Relaxed structures: F-43m GaAs(110) on I4/mmm Sm2O2Te(103)

3 cells of GaAs(110) on 2 of Sm2O2Te(103), with [1-10] along [010]; the film is strained by +2.9% and −0.1% in the plane and −0.9% along its normal. The learned potential PET-MAD placed the film on the substrate, for up to three pairs of terminations. DFT then relaxed up to 6 Å on each side of the interface, with the rest of the substrate held and the rest of the film rigid, and the same atoms of each slab alone.

The interface (36 As, 36 Ga, 28 O, 28 Sm and 14 Te atoms), relaxed in r2SCAN+rVV10:
142
Lattice="3.9914 0 0 0 17.437 0 0 0 56" pbc="T T F"
O 1.997 3.947 6.845
O 0.002 12.665 6.845
Te 1.985 7.798 7.449
Te 3.98 16.517 7.449
Sm 3.99 4.696 7.54
Sm 1.994 13.415 7.54
Sm 1.995 1.825 7.566
Sm 3.99 10.543 7.566
O 0 2.618 8.209
O 1.996 11.336 8.209
O 1.996 1.351 9.676
O 0 10.069 9.676
Te 2.002 5.001 10.242
Sm 3.989 7.877 10.198
Te 0.006 13.719 10.242
Sm 1.993 16.595 10.198
Sm 3.99 2.073 10.401
Sm 1.994 10.791 10.401
O 1.996 8.667 10.992
O 0 17.386 10.992
O 0 7.29 12.343
O 1.996 16.008 12.343
Sm 0 5.093 13.013
Sm 1.996 13.812 13.013
Te 1.996 2.245 13.068
Sm 1.996 8.116 13.124
Te 0 10.964 13.068
Sm 0 16.834 13.124
O 1.996 5.919 13.794
O 0 14.638 13.794
O 0 4.549 15.245
O 1.996 13.267 15.245
Sm 0 2.352 15.915
Sm 1.996 11.071 15.915
Sm 1.996 5.375 16.025
Te 0 8.223 15.97
Sm 0 14.094 16.025
Te 1.996 16.941 15.97
O 1.996 3.178 16.695
O 0 11.897 16.695
O 0 1.808 18.146
O 1.996 10.526 18.146
Sm 1.996 8.33 18.816
Sm 0 17.048 18.816
Sm 1.996 2.634 18.927
Te 0 5.482 18.871
Sm 0 11.353 18.927
Te 1.996 14.2 18.871
O 1.996 0.437 19.597
O 0 9.156 19.597
O 1.989 7.759 20.998
O 0.003 16.498 21.08
Sm 1.96 5.578 21.679
Te 2.004 11.504 21.746
Sm 0.021 14.289 21.716
Sm 3.99 8.589 21.799
Sm 2 17.326 21.848
Te 0.047 2.684 21.85
O 3.957 6.397 22.403
O 2.007 15.101 22.538
O 1.911 5.201 23.94
O 0.068 13.61 23.943
Te 2.135 8.807 24.462
Sm 0.166 11.399 24.529
Sm 3.92 6.044 24.645
Sm 2.067 14.462 24.732
Sm 1.841 3.069 24.753
Te 3.496 17.316 24.882
O 3.832 3.927 25.333
O 2.189 12.086 25.492
As 0.511 7.567 27.388
Ga 2.353 12.406 27.419
As 0.385 13.831 27.369
Ga 3.037 0.563 27.542
As 1.047 1.94 27.469
Ga 2.515 6.434 28.142
As 2.542 10.641 29.215
Ga 0.555 9.178 29.297
As 2.692 16.405 29.412
Ga 0.817 3.2 29.487
Ga 0.655 14.99 29.472
As 2.773 4.609 29.603
As 0.674 7.737 31.348
Ga 2.643 12.009 31.339
Ga 2.646 0.391 31.397
Ga 2.69 6.265 31.439
As 0.661 13.462 31.389
As 0.653 1.807 31.465
Ga 0.662 3.313 33.374
As 2.659 4.761 33.374
Ga 0.662 9.125 33.374
As 2.659 10.574 33.374
Ga 0.662 14.938 33.374
As 2.659 16.386 33.374
Ga 2.658 0.407 35.355
As 0.663 1.855 35.355
Ga 2.658 6.219 35.355
As 0.663 7.668 35.355
Ga 2.658 12.031 35.355
As 0.663 13.48 35.355
Ga 0.662 3.313 37.335
As 2.659 4.761 37.335
Ga 0.662 9.125 37.335
As 2.659 10.574 37.335
Ga 0.662 14.938 37.335
As 2.659 16.386 37.335
Ga 2.658 0.407 39.315
As 0.663 1.855 39.315
Ga 2.658 6.219 39.315
As 0.663 7.668 39.315
Ga 2.658 12.031 39.315
As 0.663 13.48 39.315
Ga 0.662 3.313 41.295
As 2.659 4.761 41.295
Ga 0.662 9.125 41.295
As 2.659 10.574 41.295
Ga 0.662 14.938 41.295
As 2.659 16.386 41.295
Ga 2.658 0.407 43.276
As 0.663 1.855 43.276
Ga 2.658 6.219 43.276
As 0.663 7.668 43.276
Ga 2.658 12.031 43.276
As 0.663 13.48 43.276
Ga 0.665 3.325 45.241
Ga 0.665 9.137 45.241
Ga 0.665 14.95 45.241
As 2.661 4.784 45.269
As 2.661 10.597 45.269
As 2.661 16.409 45.269
As 0.668 1.841 47.224
As 0.668 7.654 47.224
As 0.668 13.466 47.224
Ga 2.664 0.395 47.315
Ga 2.664 6.207 47.315
Ga 2.664 12.019 47.315
Ga 0.662 3.718 48.76
Ga 0.662 9.53 48.76
Ga 0.662 15.343 48.76
As 2.658 4.921 49.428
As 2.658 10.733 49.428
As 2.658 16.545 49.428

The strained slab of F-43m GaAs(110) alone (36 As and 36 Ga atoms), relaxed in r2SCAN+rVV10:
72
Lattice="3.9914 0 0 0 17.437 0 0 0 35.84" pbc="T T F"
As 0.67 2.031 6.816
As 0.67 7.841 6.818
As 0.67 13.653 6.818
Ga 2.665 0.828 7.488
Ga 2.665 6.638 7.484
Ga 2.665 12.45 7.485
Ga 0.676 3.316 8.931
Ga 0.676 9.128 8.931
Ga 0.676 14.94 8.931
As 2.671 4.763 9.021
As 2.671 10.575 9.022
As 2.671 16.386 9.023
Ga 2.668 0.434 11.005
As 0.672 1.893 10.977
Ga 2.668 6.246 11.004
As 0.672 7.705 10.977
Ga 2.668 12.058 11.004
As 0.672 13.517 10.977
Ga 0.67 3.328 12.97
As 2.666 4.776 12.97
Ga 0.67 9.14 12.97
As 2.666 10.588 12.97
Ga 0.67 14.952 12.97
As 2.666 16.401 12.97
Ga 2.665 0.421 14.95
As 0.67 1.87 14.95
Ga 2.665 6.234 14.95
As 0.67 7.682 14.95
Ga 2.665 12.046 14.95
As 0.67 13.495 14.95
Ga 0.67 3.328 16.931
As 2.666 4.776 16.93
Ga 0.67 9.14 16.931
As 2.666 10.588 16.93
Ga 0.67 14.952 16.931
As 2.666 16.401 16.93
Ga 2.665 0.421 18.911
As 0.67 1.87 18.911
Ga 2.665 6.234 18.911
As 0.67 7.682 18.911
Ga 2.665 12.046 18.911
As 0.67 13.495 18.911
Ga 0.67 3.328 20.891
As 2.666 4.776 20.891
Ga 0.67 9.14 20.891
As 2.666 10.588 20.891
Ga 0.67 14.952 20.891
As 2.666 16.401 20.891
Ga 2.665 0.421 22.872
As 0.67 1.87 22.871
Ga 2.665 6.234 22.872
As 0.67 7.682 22.871
Ga 2.665 12.046 22.872
As 0.67 13.495 22.871
Ga 0.672 3.34 24.837
Ga 0.672 9.152 24.837
Ga 0.672 14.964 24.837
As 2.668 4.799 24.864
As 2.668 10.611 24.864
As 2.668 16.424 24.864
As 0.675 1.856 26.82
As 0.675 7.668 26.82
As 0.675 13.481 26.82
Ga 2.672 0.409 26.91
Ga 2.672 6.222 26.91
Ga 2.672 12.034 26.91
Ga 0.669 3.733 28.356
Ga 0.669 9.545 28.356
Ga 0.669 15.357 28.356
As 2.666 4.935 29.024
As 2.666 10.748 29.024
As 2.666 16.56 29.024
